Relaxed surfaces of AuPd4In (P4/mmm)

Miller indices refer to the conventional cell with roughly a = 4.0 Å, c = 11.8 Å. A slab's termination, or an adsorbate's site, needn't be the most stable one. Unless it was free, the lattice is the bulk crystal's, which may come from another functional.

A (113) slab (10 Au, 10 In and 40 Pd atoms), relaxed in r2SCAN+rVV10:
60
Lattice="5.7364 0 0 2.8682 14.3854 0 0 0 23.5628" pbc="T T F"
Au 2.868 9.208 7.108
Au 5.736 9.199 7.116
In 2.868 4.39 7.17
Pd 5.736 4.409 7.227
Pd 1.438 6.782 7.173
Pd 4.299 6.782 7.173
Pd 4.309 11.602 7.21
Pd 7.164 11.602 7.21
In 2.868 13.978 7.173
Pd 1.431 1.997 7.255
Pd 4.306 1.997 7.255
Pd 5.736 13.985 7.25
Pd 1.429 0.304 9.513
Pd 4.307 0.304 9.513
Pd 2.868 2.701 9.514
In 5.736 2.712 9.503
Pd 1.438 5.086 9.469
Pd 4.299 5.086 9.469
Au 2.868 7.499 9.465
Au 5.736 7.496 9.472
Pd 4.304 9.901 9.474
Pd 7.169 9.901 9.474
Pd 2.868 12.294 9.483
In 5.736 12.286 9.476
In 2.868 10.595 11.748
In 2.868 1.02 11.815
Pd 5.736 1.01 11.8
Pd 1.432 3.396 11.777
Pd 4.305 3.396 11.777
Au 2.868 5.807 11.781
Au 5.736 5.807 11.781
Pd 4.305 8.219 11.786
Pd 7.168 8.219 11.786
Pd 5.736 10.605 11.763
Pd 4.302 13 11.781
Pd 7.171 13 11.781
Pd 2.868 8.913 14.049
Pd 4.307 11.31 14.049
Pd 7.166 11.31 14.049
Pd 1.433 1.714 14.088
Pd 4.304 1.714 14.088
Au 2.868 4.115 14.098
Au 5.736 4.119 14.091
Pd 1.438 6.528 14.094
Pd 4.299 6.528 14.094
In 5.736 8.902 14.06
In 2.868 13.714 14.087
Pd 5.736 13.706 14.08
Pd 5.736 7.206 16.336
Pd 4.306 9.617 16.308
Pd 7.167 9.617 16.308
Pd 2.868 12.015 16.313
Pd 1.427 0.012 16.353
Pd 4.309 0.012 16.353
Au 5.736 2.416 16.447
Pd 1.438 4.832 16.39
Pd 4.299 4.832 16.39
In 2.868 7.225 16.393
In 5.736 12.022 16.39
Au 2.868 2.407 16.454

A (100) slab (6 Au, 6 In and 24 Pd atoms), relaxed in r2SCAN+rVV10 with the first 12 atoms held:
36
Lattice="4.0563 0 0 0 11.5282 0 0 0 24.4806" pbc="T T F"
Au 2.028 0 11.226
Pd 0 1.945 11.226
Pd 2.028 3.846 11.226
Pd 0 5.764 11.226
Pd 2.028 7.682 11.226
Pd 0 9.583 11.226
Au 0 0 13.254
Pd 2.028 1.945 13.254
In 0 3.842 13.254
Pd 2.028 5.764 13.254
In 0 7.686 13.254
Pd 2.028 9.583 13.254
Au 2.028 0 7.116
Pd 0 1.934 7.212
Pd 2.028 3.85 7.237
Pd 2.028 7.678 7.237
Pd 0 9.594 7.212
Pd 0 5.764 7.256
Au 0 0 9.193
Pd 2.028 1.922 9.186
In 0 3.823 9.194
Pd 2.028 5.764 9.211
In 0 7.705 9.194
Pd 2.028 9.606 9.186
Au 2.028 0 15.305
Pd 0 1.941 15.289
Pd 2.028 3.84 15.275
Pd 0 5.764 15.293
Pd 2.028 7.688 15.275
Pd 0 9.587 15.289
Au 0 0 17.34
Pd 2.028 1.957 17.299
In 0 3.815 17.302
Pd 2.028 5.764 17.254
In 0 7.713 17.302
Pd 2.028 9.571 17.299

A (001) slab (2 Au, 2 In and 8 Pd atoms), relaxed in r2SCAN+rVV10 with the first 4 atoms held:
12
Lattice="4.0563 0 0 0 4.0563 0 0 0 23.9229" pbc="T T F"
Pd 2.028 0 10.989
Pd 0 2.028 10.989
In 0 0 12.911
Pd 2.028 2.028 12.907
Pd 2.028 0 7.189
Pd 0 2.028 7.189
In 0 0 9.043
Pd 2.028 2.028 9.071
Pd 2.028 0 14.814
Pd 0 2.028 14.814
Au 0 0 16.761
Au 2.028 2.028 16.773

A (114) slab (12 Au, 12 In and 48 Pd atoms), relaxed in r2SCAN+rVV10 with the first 28 atoms held:
72
Lattice="5.7364 0 0 0 16.2642 0 0 0 26.1823" pbc="T T F"
Au 0 10.195 10.88
Au 2.868 10.195 10.88
Pd 1.434 12.585 11.236
Pd 4.302 12.585 11.236
In 0 14.941 11.558
Pd 2.868 14.944 11.56
Pd 1.434 1.051 11.897
Pd 4.302 1.051 11.897
Pd 0 3.422 12.233
In 2.868 3.425 12.236
Pd 1.434 5.781 12.558
Pd 4.302 5.781 12.558
Au 0 8.171 12.913
Au 2.868 8.171 12.913
Pd 1.434 10.562 13.269
Pd 4.302 10.562 13.269
Pd 0 12.921 13.593
In 2.868 12.918 13.591
Pd 1.434 15.292 13.93
Pd 4.302 15.292 13.93
In 0 1.401 14.269
Pd 2.868 1.399 14.266
Pd 1.434 3.758 14.591
Pd 4.302 3.758 14.591
Au 0 6.148 14.946
Au 2.868 6.148 14.946
Pd 1.434 8.539 15.302
Pd 4.302 8.539 15.302
Pd 1.432 0.395 7.299
Pd 4.304 0.395 7.299
In 0 2.713 7.48
Pd 2.868 2.728 7.553
Pd 1.431 5.075 7.886
Pd 4.305 5.075 7.886
In 2.868 7.448 8.15
Pd 0 7.454 8.21
Pd 1.438 9.803 8.501
Pd 4.299 9.803 8.501
Au 0 12.19 8.79
Au 2.868 12.201 8.784
Pd 1.42 14.542 9.145
Pd 4.317 14.542 9.145
Pd 0 0.646 9.577
In 2.868 0.652 9.563
Pd 1.427 3.05 9.88
Pd 4.31 3.05 9.88
In 0 5.443 10.214
Pd 2.868 5.432 10.217
Pd 1.437 7.802 10.526
Pd 4.299 7.802 10.526
In 0 10.907 15.613
Pd 2.868 10.91 15.608
Pd 1.428 13.296 15.953
Pd 4.309 13.296 15.953
Pd 0 15.674 16.28
In 2.868 15.68 16.295
Pd 1.435 1.807 16.599
Pd 4.301 1.807 16.599
Au 0 4.207 17.078
Au 2.868 4.199 17.096
Pd 1.441 6.586 17.332
Pd 4.295 6.586 17.332
Pd 0 8.919 17.622
In 2.868 8.93 17.686
Pd 1.428 11.292 17.946
Pd 4.308 11.292 17.946
Pd 2.868 13.642 18.284
In 0 13.654 18.36
Pd 1.438 15.978 18.615
Pd 4.298 15.978 18.615
Au 0 2.077 18.947
Au 2.868 2.064 18.953

A (213) slab (14 Au, 14 In and 56 Pd atoms), relaxed in r2SCAN+rVV10 with the first 36 atoms held:
84
Lattice="9.0701 0 0 -1.814 12.7481 0 0 0 25.0232" pbc="T T F"
Pd 6.349 0.007 10.463
Pd 4.535 2.113 10.471
Au 2.721 4.259 10.461
Pd 0.907 6.405 10.451
Pd -0.907 8.512 10.46
Pd 6.349 10.633 10.461
In 0 0.397 11.281
Pd 7.256 2.5 11.292
Au 5.442 4.646 11.281
Pd 3.628 6.793 11.271
In 1.814 8.895 11.281
Pd 0 11.02 11.281
Pd 2.721 0.781 12.103
Pd 0.907 2.887 12.112
Au 8.163 5.033 12.101
Pd 6.349 7.18 12.091
Pd 4.535 9.286 12.1
Pd 2.721 11.408 12.101
In 5.442 1.172 12.921
Pd 3.628 3.274 12.932
Au 1.814 5.421 12.922
Pd 0 7.567 12.911
In 7.256 9.67 12.922
Pd 5.442 11.795 12.922
Pd 8.163 1.555 13.743
Au 4.535 5.808 13.742
Pd 2.721 7.954 13.732
Pd 0.907 10.06 13.74
Pd -0.907 12.182 13.742
Pd 6.349 3.661 13.752
In 1.814 1.946 14.562
Pd 0 4.049 14.572
Au 7.256 6.195 14.562
Pd 5.442 8.341 14.552
In 3.628 10.444 14.562
Pd 1.814 12.569 14.562
Pd 2.784 0.592 7.347
Au 0.993 2.717 7.25
Pd 8.281 4.91 7.285
Pd 6.436 7.01 7.339
Pd 4.606 9.134 7.366
Pd 2.787 11.24 7.358
Pd 5.453 0.989 8.024
Au 3.667 3.128 7.972
Pd 1.845 5.259 8.019
In 0.031 7.394 7.988
Pd 7.266 9.512 8.038
In 5.462 11.655 7.983
Au 6.321 3.515 8.687
Pd 8.141 1.371 8.768
Pd 4.502 5.66 8.765
Pd 2.673 7.758 8.774
Pd 0.864 9.882 8.801
Pd -0.951 12.005 8.794
Pd 1.788 1.711 9.682
Au -0.017 3.855 9.661
Pd 7.245 5.979 9.664
In 5.451 8.102 9.682
Pd 3.608 10.221 9.697
In 1.82 12.369 9.679
Pd 4.546 2.351 15.349
Pd -0.901 8.737 15.346
Pd 6.352 10.836 15.349
Pd 6.375 0.228 15.354
Pd 2.745 4.458 15.375
Au 0.933 6.592 15.363
Pd 0.007 0.544 16.24
Pd 1.832 9.079 16.246
In 7.294 2.714 16.268
Pd 5.458 4.802 16.277
Au 3.658 6.949 16.323
In 0.039 11.182 16.294
Pd 2.73 0.958 16.959
Pd 0.922 3.077 16.963
Pd 8.149 5.187 17.003
Pd 4.523 9.474 16.977
Pd 2.743 11.572 16.965
Au 6.323 7.332 17.072
Pd 5.431 1.354 17.7
Pd 7.22 9.883 17.726
In 3.592 3.468 17.767
Pd 1.776 5.555 17.755
Au -0.059 7.718 17.761
In 5.399 11.949 17.765

A (112) slab (10 Au, 10 In and 40 Pd atoms), relaxed in r2SCAN+rVV10 with the first 24 atoms held:
60
Lattice="5.7364 0 0 0 12.8766 0 0 0 26.7515" pbc="T T F"
Au 0 9.043 11.022
Au 2.868 9.043 11.022
Pd 1.434 6.663 11.439
Pd 4.302 6.663 11.439
In 0 4.326 11.878
Pd 2.868 4.322 11.876
Pd 1.434 1.966 12.306
Pd 4.302 1.966 12.306
Pd 0 12.487 12.735
In 2.868 12.483 12.733
Pd 1.434 10.146 13.172
Pd 4.302 10.146 13.172
Au 0 7.765 13.59
Au 2.868 7.765 13.59
Pd 1.434 5.385 14.007
Pd 4.302 5.385 14.007
Pd 0 3.044 14.444
In 2.868 3.048 14.446
Pd 1.434 0.688 14.874
Pd 4.302 0.688 14.874
In 0 11.205 15.301
Pd 2.868 11.209 15.303
Pd 1.434 8.868 15.74
Pd 4.302 8.868 15.74
Pd 1.442 4.375 7.326
Pd 4.294 4.375 7.326
In 2.868 2.065 7.602
Pd 0 2.067 7.704
Pd 1.429 12.634 8.061
Pd 4.307 12.634 8.061
Au 0 10.288 8.396
Au 2.868 10.288 8.389
Pd 1.431 7.951 8.876
Pd 4.305 7.951 8.876
Pd 0 5.626 9.307
In 2.868 5.637 9.273
Pd 1.439 3.236 9.788
Pd 4.298 3.236 9.788
In 0 0.853 10.182
Pd 2.868 0.867 10.173
Pd 1.436 11.4 10.604
Pd 4.3 11.4 10.604
Au 0 6.497 16.153
Au 2.868 6.505 16.163
Pd 1.436 4.138 16.568
Pd 4.3 4.138 16.568
In 0 1.795 16.989
Pd 2.868 1.787 16.99
Pd 1.459 12.247 17.458
Pd 4.278 12.247 17.458
Pd 0 9.929 17.857
In 2.868 9.922 17.9
Pd 1.434 7.609 18.296
Pd 4.302 7.609 18.296
Au 0 5.276 18.771
Au 2.868 5.256 18.782
Pd 1.426 2.919 19.099
Pd 4.31 2.919 19.099
Pd 0 0.593 19.428
In 2.868 0.612 19.484

A (215) slab (16 Au, 16 In and 64 Pd atoms), relaxed in r2SCAN+rVV10 with the first 34 atoms held:
96
Lattice="9.0701 0 0 0 14.6685 0 0 0 25.7283" pbc="T T F"
Au 6.349 5.048 10.957
Pd 6.349 12.382 10.957
In 7.256 0.345 11.194
Pd 7.256 7.698 11.18
Pd 8.163 2.958 11.447
Pd 8.163 10.314 11.43
Au 0 5.608 11.67
Pd 0 12.943 11.67
Pd 0.907 0.903 11.91
Pd 0.907 8.259 11.893
In 1.814 10.871 12.145
Pd 1.814 3.519 12.16
Au 2.721 6.169 12.383
Pd 2.721 13.503 12.383
In 3.628 1.467 12.62
Pd 3.628 8.82 12.605
Pd 4.535 4.079 12.873
Pd 4.535 11.435 12.856
Au 5.442 6.73 13.095
Pd 5.442 14.064 13.095
Pd 6.349 2.025 13.335
Pd 6.349 9.381 13.318
Pd 7.256 4.64 13.585
In 7.256 11.993 13.571
Au 8.163 7.291 13.808
Pd 8.163 14.625 13.808
In 0 2.589 14.046
Pd 0 9.941 14.031
Pd 0.907 5.201 14.298
Pd 0.907 12.557 14.281
Pd 1.814 0.517 14.521
Au 1.814 7.852 14.521
Pd 2.721 10.502 14.744
Pd 2.721 3.146 14.761
Pd 1.032 14.36 7.375
Au 1.927 2.284 7.493
Pd 1.929 9.615 7.571
Pd 2.806 4.939 7.716
Pd 2.799 12.274 7.762
Pd 3.701 0.195 7.918
In 3.651 7.56 7.892
Au 4.615 2.833 8.063
Pd 4.567 10.195 8.185
In 5.485 12.823 8.308
Pd 5.452 5.495 8.354
Pd 6.37 0.761 8.601
Pd 6.325 8.1 8.623
Au 7.25 3.405 8.753
Pd 7.238 10.741 8.848
Pd 8.122 6.064 9.035
Pd 8.13 13.365 9.046
In 9.039 8.665 9.208
Pd 9.022 1.343 9.264
Au 0.832 3.98 9.433
Pd 0.865 11.299 9.505
Pd 1.751 6.62 9.686
In 1.824 13.915 9.824
Pd 2.729 1.86 10.059
Pd 2.706 9.214 10.06
Au 3.602 4.502 10.261
Pd 3.636 11.834 10.284
Pd 4.515 7.136 10.477
Pd 4.558 14.456 10.501
Pd 5.451 2.409 10.739
In 5.451 9.746 10.738
Pd 3.619 5.77 14.993
In 3.621 13.102 14.991
Pd 4.537 1.064 15.215
Au 4.552 8.417 15.224
In 5.441 3.712 15.441
Pd 5.459 11.036 15.417
Pd 6.375 6.329 15.683
Pd 6.354 13.655 15.669
Pd 7.262 1.638 15.885
Au 7.344 8.939 16.048
Pd 8.194 11.581 16.214
Pd 8.238 4.252 16.262
Pd 0.042 6.855 16.532
In 0.032 14.189 16.489
Pd 0.932 2.17 16.669
Au 0.931 9.519 16.726
In 1.824 4.783 16.925
Pd 1.823 12.146 16.878
Pd 2.735 0.099 17.098
Pd 2.722 7.414 17.128
Pd 3.627 2.715 17.324
Au 3.574 10.053 17.415
Pd 4.509 5.37 17.531
Pd 4.474 12.693 17.545
Pd 5.426 7.969 17.806
In 5.39 0.633 17.855
Pd 6.294 3.289 17.972
Au 6.251 10.644 18.002
In 7.162 5.888 18.197
Pd 7.147 13.25 18.193
Pd 8.036 1.19 18.365

A (115) slab (12 Au, 12 In and 48 Pd atoms), relaxed in r2SCAN+rVV10 with the first 28 atoms held:
72
Lattice="5.7364 0 0 2.8682 18.4001 0 0 0 26.3014" pbc="T T F"
Pd 1.434 7.122 11.326
Pd 4.302 7.122 11.326
In 2.868 16.336 11.344
Pd 5.736 16.339 11.347
Pd 1.434 0.258 11.943
Pd 4.302 0.258 11.943
Au 2.868 9.458 11.943
Au 5.736 9.458 11.943
In 2.868 2.58 12.543
Pd 5.736 2.578 12.54
Pd 4.302 11.795 12.561
Pd 7.171 11.795 12.561
Pd 1.434 4.886 13.123
Pd 4.302 4.886 13.123
Pd 2.868 14.103 13.144
In 5.736 14.101 13.141
Au 2.868 7.223 13.74
Au 5.736 7.223 13.74
Pd 4.302 16.423 13.74
Pd 7.171 16.423 13.74
Pd 2.868 0.342 14.337
In 5.736 0.345 14.34
Pd 4.302 9.559 14.358
Pd 7.171 9.559 14.358
Pd 1.434 2.651 14.92
Pd 4.302 2.651 14.92
In 2.868 11.866 14.938
Pd 5.736 11.868 14.941
Pd 1.434 0.124 7.308
Pd 4.302 0.124 7.308
In 5.736 2.414 7.744
Pd 2.868 2.425 7.809
Pd 1.43 4.717 8.406
Pd 4.307 4.717 8.406
In 2.868 7.049 8.926
Pd 5.736 7.047 8.993
Pd 4.297 16.256 8.999
Pd 7.176 16.256 8.999
Pd 4.299 9.352 9.544
Pd 7.174 9.352 9.544
In 2.868 0.145 9.583
Pd 5.736 0.161 9.599
Au 2.868 11.711 10.102
Au 5.736 11.702 10.096
Pd 1.428 2.485 10.164
Pd 4.309 2.485 10.164
Pd 4.313 14.014 10.707
Pd 7.159 14.014 10.707
Pd 2.868 4.81 10.757
In 5.736 4.818 10.768
Pd 4.295 14.192 15.529
Pd 7.178 14.192 15.529
Au 2.868 5.007 15.64
Au 5.736 4.997 15.653
Pd 1.427 7.363 16.145
Pd 4.31 7.363 16.145
Pd 2.868 16.5 16.112
In 5.736 16.516 16.135
Pd 1.437 0.426 16.678
Pd 4.3 0.426 16.678
Pd 2.868 9.651 16.697
In 5.736 9.657 16.77
Au 2.868 2.782 17.345
Au 5.736 2.766 17.33
Pd 4.295 11.982 17.299
Pd 7.178 11.982 17.299
Pd 5.736 14.284 17.879
In 2.868 14.293 17.967
Pd 4.308 16.577 18.479
Pd 7.165 16.577 18.479
Au 2.868 0.504 19.038
Au 5.736 0.509 19.036

A (214) slab (14 Au, 14 In and 56 Pd atoms), relaxed in r2SCAN+rVV10 with the first 32 atoms held:
84
Lattice="9.0701 0 0 3.628 13.6217 0 0 0 24.8304" pbc="T T F"
Pd 8.163 2.219 10.509
In 5.442 9.05 10.497
Pd 7.256 6.961 10.739
Pd 0.907 0.127 10.754
Au 9.07 4.831 11.008
Pd 6.349 11.642 11.008
Pd 1.814 2.702 11.277
Pd 8.163 9.536 11.262
In 3.628 0.613 11.52
Pd 9.977 7.444 11.507
Au 2.721 5.315 11.776
Pd 9.07 12.125 11.776
Pd 4.535 3.185 12.044
In 10.884 10.016 12.032
Pd 6.349 1.093 12.289
Pd 3.628 7.927 12.275
Au 5.442 5.798 12.543
Pd 11.791 12.609 12.543
Pd 7.256 3.668 12.812
Pd 4.535 10.502 12.797
Pd 6.349 8.41 13.042
In 9.07 1.58 13.055
Au 8.163 6.281 13.311
Pd 5.442 13.092 13.311
Pd 9.977 4.151 13.58
In 7.256 10.982 13.567
Pd 2.721 2.06 13.824
Pd 9.07 8.894 13.81
Au 1.814 6.764 14.079
Pd 8.163 13.575 14.079
Pd 3.628 4.635 14.347
Pd 9.977 11.469 14.333
Au 4.666 2.414 7.295
Pd 11.01 9.227 7.35
In 3.679 7.168 7.512
Pd 6.441 0.338 7.599
Pd 5.441 5.073 7.725
Pd 11.841 11.86 7.808
Au 7.323 2.947 7.916
Pd 4.577 9.769 8.016
Pd 9.096 0.802 8.221
Pd 6.347 7.62 8.25
In 5.464 12.354 8.409
Pd 8.151 5.536 8.462
Au 9.962 3.403 8.637
Pd 7.242 10.225 8.738
Pd 2.705 1.285 8.922
In 9.047 8.123 8.881
Pd 1.769 6.035 9.132
Pd 8.109 12.812 9.18
Au 3.537 3.904 9.382
Pd 9.927 10.711 9.452
Pd 5.412 1.736 9.799
Pd 2.707 8.585 9.786
Pd 4.513 6.459 9.996
In 10.887 13.267 10.02
Au 6.33 4.34 10.25
Pd 3.628 11.166 10.274
In 5.447 2.554 14.566
Pd 2.72 9.37 14.561
Pd 7.27 0.459 14.798
Au 4.558 7.252 14.827
Pd 6.38 5.126 15.073
In 3.627 11.931 15.052
Pd 8.251 3.008 15.433
Pd 5.507 9.806 15.372
Pd 0.951 0.889 15.642
Au 7.302 7.716 15.744
Pd 6.388 12.401 15.886
Pd 9.092 5.58 15.962
Pd 8.169 10.315 16.113
In 1.823 3.464 16.157
Pd 3.64 1.362 16.339
Au 9.967 8.194 16.434
Pd 2.704 6.049 16.618
In 9.046 12.859 16.66
Pd 4.514 3.958 16.817
Pd 10.853 10.758 16.86
Pd 6.332 1.846 17.041
Au 3.604 8.642 17.116
Pd 11.711 13.322 17.232
Pd 5.398 6.505 17.324
Pd 4.441 11.226 17.443
In 7.167 4.429 17.533

A (114) slab (12 Au, 12 In and 48 Pd atoms), relaxed in r2SCAN+rVV10 with the first 28 atoms held:
72
Lattice="5.7364 0 0 0 16.2642 0 0 0 26.2016" pbc="T T F"
Pd 0 12.921 10.9
In 2.868 12.918 10.897
Pd 1.434 15.292 11.236
Pd 4.302 15.292 11.236
In 0 1.401 11.575
Pd 2.868 1.399 11.572
Pd 1.434 3.758 11.897
Pd 4.302 3.758 11.897
Au 0 6.148 12.253
Au 2.868 6.148 12.253
Pd 1.434 8.539 12.608
Pd 4.302 8.539 12.608
In 0 10.895 12.93
Pd 2.868 10.897 12.933
Pd 1.434 13.269 13.269
Pd 4.302 13.269 13.269
Pd 0 15.64 13.605
In 2.868 15.642 13.608
Pd 1.434 1.734 13.93
Pd 4.302 1.734 13.93
Au 0 4.125 14.286
Au 2.868 4.125 14.286
Pd 1.434 6.515 14.641
Pd 4.302 6.515 14.641
Pd 0 8.874 14.966
In 2.868 8.871 14.963
Pd 1.434 11.245 15.302
Pd 4.302 11.245 15.302
Pd 1.436 3.166 7.324
Pd 4.3 3.166 7.324
In 0 5.483 7.502
Pd 2.868 5.499 7.543
Pd 1.434 7.826 7.841
Pd 4.302 7.826 7.841
Au 0 10.217 8.134
Au 2.868 10.211 8.137
Pd 1.441 12.566 8.557
Pd 4.296 12.566 8.557
In 0 14.916 8.813
Pd 2.868 14.908 8.9
Pd 1.423 0.995 9.168
Pd 4.314 0.995 9.168
Pd 0 3.375 9.591
In 2.868 3.394 9.583
Pd 1.431 5.774 9.867
Pd 4.306 5.774 9.867
Au 0 8.17 10.212
Au 2.868 8.167 10.219
Pd 1.435 10.552 10.573
Pd 4.301 10.552 10.573
In 0 13.634 15.646
Pd 2.868 13.614 15.634
Pd 1.436 15.988 15.968
Pd 4.3 15.988 15.968
Au 0 2.106 16.315
Au 2.868 2.112 16.319
Pd 1.429 4.52 16.643
Pd 4.308 4.52 16.643
In 0 6.904 17.085
Pd 2.868 6.853 17.072
Pd 1.446 9.259 17.301
Pd 4.29 9.259 17.301
Pd 0 11.621 17.632
In 2.868 11.626 17.713
Pd 1.426 13.967 17.981
Pd 4.31 13.967 17.981
Au 0 0.045 18.404
Au 2.868 0.05 18.407
Pd 1.428 2.433 18.68
Pd 4.309 2.433 18.68
Pd 0 4.807 18.907
In 2.868 4.758 18.938

A (214) slab (14 Au, 14 In and 56 Pd atoms), relaxed in r2SCAN+rVV10 with the first 32 atoms held:
84
Lattice="9.0701 0 0 3.628 13.6217 0 0 0 25.3169" pbc="T T F"
Au 3.628 3.865 10.739
Pd 9.977 10.676 10.739
Pd 5.442 1.736 11.008
Pd 2.721 8.57 10.993
Pd 4.535 6.478 11.238
In 10.884 13.269 11.251
Au 6.349 4.348 11.507
Pd 3.628 11.159 11.507
Pd 8.163 2.219 11.776
In 5.442 9.05 11.763
Pd 0.907 0.127 12.021
Pd 7.256 6.961 12.006
Au 9.07 4.831 12.275
Pd 6.349 11.642 12.275
Pd 1.814 2.702 12.543
Pd 8.163 9.536 12.529
In 3.628 0.613 12.786
Pd 9.977 7.444 12.774
Au 2.721 5.315 13.042
Pd 9.07 12.125 13.042
Pd 4.535 3.185 13.311
In 10.884 10.016 13.298
Pd 3.628 7.927 13.541
Pd 6.349 1.093 13.556
Au 5.442 5.798 13.81
Pd 11.791 12.609 13.81
Pd 7.256 3.668 14.079
Pd 4.535 10.502 14.064
In 9.07 1.58 14.321
Pd 6.349 8.41 14.309
Au 8.163 6.281 14.577
Pd 5.442 13.092 14.577
Pd 4.665 13.022 7.39
Pd 6.451 10.927 7.596
Au 1.923 1.965 7.766
Pd 8.232 8.824 7.855
Pd 7.339 13.483 7.966
Pd 10.055 6.708 8.074
Pd 2.768 4.584 8.227
In 9.121 11.4 8.169
Au 4.603 2.449 8.384
Pd 10.904 9.282 8.473
Pd 6.372 0.327 8.715
In 3.65 7.166 8.667
Pd 5.432 5.052 8.947
Pd 11.778 11.853 8.94
Au 7.235 2.939 9.137
Pd 4.506 9.739 9.176
Pd 9.017 0.843 9.437
Pd 6.287 7.632 9.412
Pd 8.095 5.559 9.644
In 5.459 12.327 9.778
Au 9.884 3.447 9.862
Pd 7.243 10.183 10.038
Pd 2.718 1.278 10.278
In 9.08 8.07 10.273
Pd 1.811 5.966 10.503
Pd 8.177 12.785 10.498
Pd 9.998 4.181 14.829
In 7.243 10.968 14.822
Pd 2.724 2.077 15.048
Pd 9.082 8.862 15.032
Pd 8.175 13.581 15.303
Au 1.902 6.725 15.44
Pd 9.97 11.435 15.54
Pd 3.677 4.601 15.692
In 5.484 2.531 15.925
Pd 2.75 9.332 15.884
Pd 7.247 0.379 16.158
Au 4.561 7.221 16.18
Pd 6.368 5.092 16.37
In 3.64 11.909 16.445
Pd 8.179 3.002 16.57
Pd 5.433 9.811 16.6
Pd 0.893 0.879 16.817
Au 7.2 7.673 16.931
Pd 9.078 5.562 17.102
Pd 6.333 12.383 17.075
In 1.779 3.464 17.311
Pd 8.083 10.278 17.316
Pd 3.599 1.363 17.499
Au 9.876 8.21 17.565
In 8.975 12.845 17.814
Pd 10.746 10.832 17.984
